Relaxed crystal structures

CdFeBr4 (R-3m), relaxed in r2SCAN+rVV10:
{"group": "R-3m", "cell": {"a": 3.855, "c": 37.598}, "sites": [["Cd", "3a", 0, 0, 0], ["Fe", "3b", 0, 0, 0.5], ["Br", "6c", 0, 0, 0.2048], ["Br", "6c", 0, 0, 0.3767]]}

CdFe2S4 (I-4), relaxed in r2SCAN+rVV10:
{"group": "I-4", "cell": {"a": 5.502, "c": 10.151}, "sites": [["Cd", "2a", 0, 0, 0], ["Fe", "2b", 0, 0, 0.5], ["Fe", "2c", 0, 0.5, 0.25], ["S", "8g", 0.267, 0.2797, 0.1349]]}

CdFeS2 (I-42d), relaxed in r2SCAN+rVV10:
{"group": "I-42d", "cell": {"a": 5.64, "c": 11.018}, "sites": [["Cd", "4a", 0, 0, 0], ["Fe", "4b", 0, 0, 0.5], ["S", "8d", 0.2829, 0.25, 0.125]]}

Cd2Fe2O5 (Ima2), relaxed in r2SCAN+rVV10:
{"group": "Ima2", "cell": {"a": 14.24, "b": 5.504, "c": 5.471}, "sites": [["Cd", "8c", 0.1115, 0.0123, 0.487], ["Fe", "4a", 0, 0, 0.0097], ["Fe", "4b", 0.25, 0.9479, 0.9681], ["O", "8c", 0.9714, 0.2582, 0.2586], ["O", "8c", 0.1401, 0.1009, 0.0538], ["O", "4b", 0.25, 0.8596, 0.6305]]}

CdFe2Se4 (P222), relaxed in r2SCAN+rVV10:
{"group": "P222", "cell": {"a": 5.545, "b": 6.058, "c": 5.421}, "sites": [["Fe", "1a", 0, 0, 0], ["Fe", "1b", 0.5, 0, 0], ["Cd", "1c", 0, 0.5, 0], ["Se", "4u", 0.2538, 0.2129, 0.2627]]}

FeOBr (Pmmn), relaxed in r2SCAN+U:
{"group": "Pmmn", "origin": 2, "cell": {"a": 3.793, "b": 3.421, "c": 8.689}, "sites": [["Fe", "2b", 0.25, 0.75, 0.1021], ["O", "2a", 0.25, 0.25, 0.9603], ["Br", "2a", 0.25, 0.25, 0.3174]]}
